Relaxed structures from a DFT study of the asymmetric 19.1° tilt grain boundary about [0001], (2 -3 1 0)/(1 -1 0 0) in hcp Ru

They can include metastable forms and reference structures, such as a clean host or a free molecule. Learned potentials proposed many of the starting structures, and made any amorphous part.

A form of the boundary (Ru326), relaxed in r2SCAN:
326
Lattice="4.2623 0 -0.0012 0 21.548 0.0112 0.0203 -2.645 48.5104" pbc="T T T"
Ru 1.066 11.543 0.136
Ru 1.066 18.733 0.101
Ru 1.066 4.353 0.207
Ru 3.196 0.261 0.74
Ru 3.197 14.627 0.69
Ru 3.196 7.438 0.779
Ru 1.066 16.166 0.97
Ru 1.066 1.792 1.073
Ru 1.066 8.977 1.05
Ru 3.198 12.05 1.608
Ru 3.197 19.249 1.58
Ru 3.197 4.874 1.686
Ru 1.066 13.596 1.868
Ru 1.066 20.784 1.908
Ru 1.067 6.414 1.962
Ru 3.197 16.679 2.437
Ru 3.197 9.485 2.529
Ru 3.197 2.309 2.559
Ru 1.066 18.214 2.739
Ru 1.066 11.022 2.797
Ru 1.067 3.842 2.864
Ru 3.198 14.105 3.328
Ru 3.198 6.93 3.429
Ru 3.198 21.307 3.394
Ru 1.067 15.649 3.608
Ru 1.067 1.288 3.741
Ru 1.067 8.469 3.727
Ru 3.198 18.737 4.212
Ru 3.197 11.53 4.266
Ru 3.197 4.35 4.356
Ru 1.068 13.067 4.498
Ru 1.067 20.272 4.534
Ru 1.067 5.908 4.601
Ru 3.198 16.158 5.083
Ru 3.198 1.789 5.244
Ru 3.198 8.986 5.209
Ru 1.067 17.711 5.387
Ru 1.067 10.526 5.494
Ru 1.067 3.32 5.573
Ru 3.198 13.597 5.946
Ru 3.198 20.775 6.023
Ru 3.198 6.436 6.059
Ru 1.067 15.111 6.222
Ru 1.068 0.749 6.41
Ru 1.067 7.97 6.388
Ru 3.2 18.211 6.834
Ru 3.199 11.058 6.994
Ru 3.199 3.815 7.071
Ru 1.067 5.407 7.204
Ru 1.067 12.636 7.156
Ru 1.068 19.742 7.161
Ru 3.198 15.612 7.667
Ru 3.198 1.236 7.943
Ru 3.198 8.516 7.904
Ru 1.068 17.128 7.922
Ru 1.067 2.745 8.237
Ru 1.068 10.042 8.209
Ru 3.199 13.152 8.581
Ru 3.199 20.241 8.641
Ru 3.199 5.982 8.653
Ru 1.068 14.704 8.947
Ru 1.067 7.505 9.114
Ru 1.067 0.186 9.18
Ru 3.199 17.539 9.403
Ru 1.068 19.089 9.645
Ru 1.067 4.941 9.702
Ru 3.198 10.6 9.678
Ru 1.067 12.205 9.708
Ru 3.199 3.178 9.819
Ru 3.199 15.502 10.595
Ru 3.2 0.406 10.748
Ru 3.199 7.993 10.666
Ru 1.068 9.444 11.001
Ru 3.198 12.967 11.144
Ru 3.199 19.206 11.137
Ru 3.199 5.385 11.178
Ru 1.069 1.658 11.465
Ru 1.068 14.557 11.647
Ru 1.069 17.384 11.573
Ru 1.069 6.883 11.732
Ru 1.068 20.606 11.741
Ru 1.07 3.968 11.896
Ru 1.069 11.676 12.083
Ru 3.201 9.515 13.076
Ru 3.2 14.776 13.197
Ru 3.2 17.46 13.188
Ru 3.2 1.441 13.266
Ru 3.199 6.837 13.303
Ru 3.199 20.336 13.34
Ru 3.201 4.071 13.424
Ru 3.201 12.071 13.527
Ru 1.07 18.861 13.934
Ru 1.069 8.145 14.044
Ru 1.068 16.149 13.981
Ru 1.068 0.086 14.115
Ru 1.069 5.468 14.099
Ru 1.069 13.491 14.127
Ru 1.069 2.724 14.179
Ru 1.069 10.717 14.301
Ru 3.199 18.874 15.528
Ru 3.201 0.081 15.636
Ru 3.2 5.442 15.639
Ru 3.2 8.148 15.631
Ru 3.201 16.181 15.572
Ru 3.2 2.732 15.707
Ru 3.2 13.496 15.672
Ru 3.2 10.77 15.787
Ru 1.069 6.787 16.428
Ru 1.069 14.849 16.426
Ru 1.069 17.543 16.351
Ru 1.069 20.238 16.362
Ru 1.069 1.389 16.47
Ru 1.069 4.087 16.451
Ru 1.069 9.431 16.532
Ru 1.069 12.146 16.482
Ru 3.2 17.545 17.937
Ru 3.2 20.226 17.947
Ru 3.2 1.375 18.02
Ru 3.2 4.088 18.011
Ru 3.2 6.775 18.003
Ru 3.2 12.166 18.025
Ru 3.2 14.864 17.997
Ru 3.2 9.444 18.064
Ru 1.069 16.213 18.743
Ru 1.069 18.886 18.742
Ru 1.069 0.018 18.769
Ru 1.069 2.733 18.792
Ru 1.069 5.43 18.797
Ru 1.069 8.103 18.824
Ru 1.069 10.811 18.817
Ru 1.069 13.523 18.798
Ru 3.2 0.026 20.33
Ru 3.2 2.725 20.347
Ru 3.2 16.211 20.315
Ru 3.2 18.893 20.313
Ru 3.2 5.418 20.358
Ru 3.2 8.105 20.376
Ru 3.201 10.815 20.369
Ru 3.2 13.517 20.352
Ru 1.069 1.372 21.126
Ru 1.069 4.068 21.139
Ru 1.069 9.461 21.147
Ru 1.069 12.169 21.142
Ru 1.069 14.868 21.123
Ru 1.069 17.554 21.108
Ru 1.069 20.232 21.118
Ru 1.069 6.76 21.151
Ru 3.2 1.374 22.685
Ru 3.2 4.068 22.697
Ru 3.2 6.761 22.705
Ru 3.2 9.463 22.697
Ru 3.2 12.167 22.695
Ru 3.2 14.866 22.682
Ru 3.2 17.554 22.671
Ru 3.2 20.234 22.683
Ru 1.069 0.031 23.474
Ru 1.069 2.72 23.48
Ru 1.069 5.411 23.487
Ru 1.069 8.112 23.479
Ru 1.069 10.816 23.477
Ru 1.069 13.52 23.467
Ru 1.069 16.212 23.465
Ru 1.069 18.892 23.471
Ru 3.2 0.036 25.04
Ru 3.2 2.716 25.047
Ru 3.2 5.408 25.045
Ru 3.2 8.112 25.034
Ru 3.2 10.816 25.033
Ru 3.2 13.517 25.025
Ru 3.2 16.209 25.032
Ru 3.2 18.897 25.038
Ru 1.069 -1.306 25.829
Ru 1.069 1.374 25.841
Ru 1.069 4.062 25.83
Ru 1.069 6.761 25.817
Ru 1.069 9.465 25.815
Ru 1.069 12.167 25.807
Ru 1.069 14.86 25.815
Ru 1.069 17.554 25.827
Ru 3.2 -1.304 27.394
Ru 3.2 1.374 27.404
Ru 3.2 4.06 27.389
Ru 3.2 6.759 27.37
Ru 3.2 9.467 27.365
Ru 3.2 12.169 27.361
Ru 3.2 14.86 27.373
Ru 3.2 17.557 27.386
Ru 1.068 8.113 28.143
Ru 1.069 10.823 28.136
Ru 1.069 0.035 28.198
Ru 1.069 2.717 28.197
Ru 1.069 5.411 28.16
Ru 1.069 13.51 28.154
Ru 1.069 16.203 28.165
Ru 1.069 18.902 28.182
Ru 3.2 5.406 29.714
Ru 3.2 8.117 29.695
Ru 3.2 10.825 29.687
Ru 3.2 13.499 29.715
Ru 3.2 16.195 29.72
Ru 3.2 18.91 29.743
Ru 3.2 0.042 29.77
Ru 3.2 2.715 29.768
Ru 1.069 9.484 30.448
Ru 1.069 4.064 30.515
Ru 1.069 6.762 30.487
Ru 1.069 12.153 30.509
Ru 1.069 14.84 30.5
Ru 1.069 17.553 30.492
Ru 1.069 -1.298 30.564
Ru 1.069 1.383 30.575
Ru 3.2 6.782 32.029
Ru 3.199 9.497 31.98
Ru 3.2 17.539 32.042
Ru 3.2 4.079 32.086
Ru 3.2 12.141 32.084
Ru 3.2 14.842 32.061
Ru 3.2 -1.31 32.15
Ru 3.2 1.385 32.16
Ru 1.069 8.158 32.725
Ru 1.069 5.433 32.84
Ru 1.069 16.196 32.805
Ru 1.068 2.747 32.94
Ru 1.068 10.78 32.881
Ru 1.069 13.486 32.873
Ru 1.068 18.847 32.876
Ru 1.07 0.054 32.984
Ru 3.2 8.211 34.21
Ru 3.2 16.204 34.333
Ru 3.2 5.437 34.385
Ru 3.2 13.461 34.413
Ru 3.201 18.842 34.397
Ru 3.201 2.779 34.53
Ru 3.2 10.783 34.468
Ru 3.199 0.067 34.578
Ru 1.068 6.857 34.985
Ru 1.068 14.857 35.088
Ru 1.07 -1.408 35.172
Ru 1.07 12.091 35.208
Ru 1.069 17.487 35.246
Ru 1.069 1.468 35.324
Ru 1.069 4.152 35.315
Ru 1.068 9.413 35.436
Ru 3.2 7.252 36.428
Ru 3.199 14.96 36.615
Ru 3.201 -1.678 36.77
Ru 3.2 12.045 36.78
Ru 3.2 1.544 36.938
Ru 3.201 4.372 36.865
Ru 3.2 17.27 37.047
Ru 1.07 13.543 37.334
Ru 1.07 -0.277 37.375
Ru 1.071 5.961 37.368
Ru 3.201 9.484 37.511
Ru 1.07 10.935 37.846
Ru 1.069 18.523 37.764
Ru 1.07 3.426 37.917
Ru 1.07 15.75 38.693
Ru 3.202 6.723 38.804
Ru 1.071 8.328 38.834
Ru 3.202 13.987 38.81
Ru 3.201 -0.161 38.867
Ru 1.07 1.389 39.108
Ru 3.202 18.742 39.332
Ru 3.202 11.424 39.398
Ru 3.201 4.224 39.564
Ru 1.07 -1.313 39.871
Ru 1.07 5.776 39.931
Ru 1.07 12.947 39.859
Ru 3.201 8.886 40.303
Ru 3.201 16.183 40.275
Ru 3.201 1.8 40.59
Ru 1.071 10.412 40.608
Ru 1.071 17.692 40.569
Ru 1.071 3.316 40.845
Ru 3.202 13.521 41.308
Ru 3.201 -0.814 41.351
Ru 3.202 6.293 41.356
Ru 1.07 15.113 41.441
Ru 1.07 7.87 41.518
Ru 1.069 0.718 41.678
Ru 3.202 10.958 42.124
Ru 3.201 18.179 42.102
Ru 3.202 3.817 42.29
Ru 1.071 -1.846 42.489
Ru 1.071 12.492 42.453
Ru 1.071 5.331 42.566
Ru 3.202 15.609 42.939
Ru 3.202 8.403 43.017
Ru 3.201 1.217 43.124
Ru 1.071 9.942 43.303
Ru 1.071 17.139 43.268
Ru 1.07 2.77 43.429
Ru 3.201 13.02 43.91
Ru 3.202 -1.344 43.977
Ru 3.201 5.861 44.014
Ru 1.072 7.398 44.246
Ru 1.072 14.578 44.156
Ru 1.071 0.191 44.3
Ru 3.202 10.459 44.785
Ru 3.202 17.64 44.771
Ru 3.202 3.279 44.904
Ru 1.071 -2.379 45.118
Ru 1.071 11.998 45.082
Ru 1.071 4.823 45.183
Ru 3.202 15.086 45.647
Ru 3.203 7.907 45.715
Ru 3.203 0.714 45.773
Ru 1.072 9.443 45.983
Ru 1.072 16.619 45.953
Ru 1.072 2.249 46.075
Ru 3.202 12.514 46.55
Ru 3.203 -1.855 46.603
Ru 3.203 5.332 46.644
Ru 1.072 14.055 46.825
Ru 1.072 -0.32 46.931
Ru 1.071 6.878 46.904
Ru 3.203 17.136 47.439
Ru 3.203 2.763 47.542
Ru 3.203 9.951 47.461
Ru 1.073 11.49 47.733
Ru 1.072 4.302 47.822
Ru 1.072 18.667 47.772
Ru 3.203 14.575 48.304
Ru 3.203 0.195 48.41
Ru 3.203 7.385 48.376
